Relaxed structures: R-3m KDyS2(0001) on P-3m1 CaZn2As2(0001)

2 cells of KDyS2(0001) on 2 of CaZn2As2(0001), with [11-20] along [11-20]; the film is strained by +2.9% and +2.9% in the plane and −1.9% along its normal. The learned potential PET-MAD placed the film on the substrate, for up to three pairs of terminations. DFT then relaxed up to 6 Å on each side of the interface, with the rest of the substrate held and the rest of the film rigid, and the same atoms of each slab alone.

The interface (16 As, 8 Ca, 6 Dy, 6 K, 12 S and 16 Zn atoms), relaxed in r2SCAN+rVV10:
64
Lattice="4.1336 0 0 0 7.1596 0 0 0 64" pbc="T T F"
Zn 2.067 1.195 7.71
Zn 0 4.774 7.71
As 4.131 2.387 8.084
As 2.064 5.967 8.084
Ca 0.002 0.005 10.024
Ca 2.069 3.585 10.024
As 2.067 1.193 11.825
As 0 4.773 11.825
Zn 0 2.386 12.592
Zn 2.067 5.966 12.592
Zn 2.067 1.193 14.406
Zn 0 4.773 14.406
As 0 2.386 15.178
As 2.067 5.966 15.178
Ca 0 0 16.98
Ca 2.067 3.58 16.98
As 2.067 1.193 18.782
As 0 4.773 18.782
Zn 0 2.386 19.555
Zn 2.067 5.966 19.555
Zn 2.067 1.193 21.369
Zn 0 4.773 21.369
As 0 2.386 22.141
As 2.067 5.966 22.141
Ca 0 0 23.943
Ca 2.067 3.58 23.943
As 2.067 1.193 25.745
As 0 4.773 25.745
Zn 0 2.386 26.517
Zn 2.067 5.966 26.517
Zn 2.067 1.193 28.332
Zn 0 4.773 28.332
As 0 2.381 29.109
As 2.067 5.961 29.099
Ca 2.067 3.604 30.913
Ca 0 7.124 30.911
As 2.067 1.175 32.798
As 0.001 4.786 32.919
Zn 0.001 2.356 33.14
Zn 2.067 6 33.467
K 2.069 3.389 35.538
S 2.07 5.827 37.222
S 0.003 2.216 37.287
Dy 2.07 1.004 38.68
Dy 0.003 4.648 38.698
S 2.07 3.428 40.118
S 0.003 7.003 40.137
K 0.004 2.231 42.253
K 2.07 5.811 42.253
S 2.07 1.037 44.384
S 0.003 4.617 44.384
Dy 2.071 3.425 45.821
Dy 0.004 7.005 45.821
S 0.004 2.231 47.259
S 2.071 5.811 47.259
K 2.07 1.038 49.388
K 0.004 4.618 49.388
S 2.069 3.447 51.499
S 0.002 6.982 51.499
Dy 0.002 2.204 52.912
Dy 2.069 5.834 52.978
S 2.071 1.055 54.358
S 0.003 4.598 54.411
K 2.071 3.389 56.208

The strained slab of R-3m KDyS2(0001) alone (6 Dy, 6 K and 12 S atoms), relaxed in r2SCAN+rVV10:
24
Lattice="4.1336 0 0 0 7.1596 0 0 0 34.56" pbc="T T F"
K 2.074 3.445 6.92
S 0.007 2.236 8.691
S 2.073 5.786 8.737
Dy 2.073 0.994 10.121
Dy 0.006 4.632 10.181
S 2.073 3.391 11.59
S 0.007 7.014 11.585
K 0.007 2.22 13.714
K 2.074 5.8 13.714
S 2.073 1.026 15.844
S 0.006 4.606 15.844
Dy 2.074 3.414 17.282
Dy 0.007 6.994 17.282
S 0.007 2.22 18.72
S 2.074 5.8 18.72
K 2.074 1.027 20.849
K 0.007 4.607 20.849
S 2.072 3.436 22.959
S 0.005 6.971 22.959
Dy 0.005 2.193 24.372
Dy 2.072 5.823 24.438
S 2.075 1.044 25.818
S 0.006 4.587 25.872
K 2.074 3.378 27.669
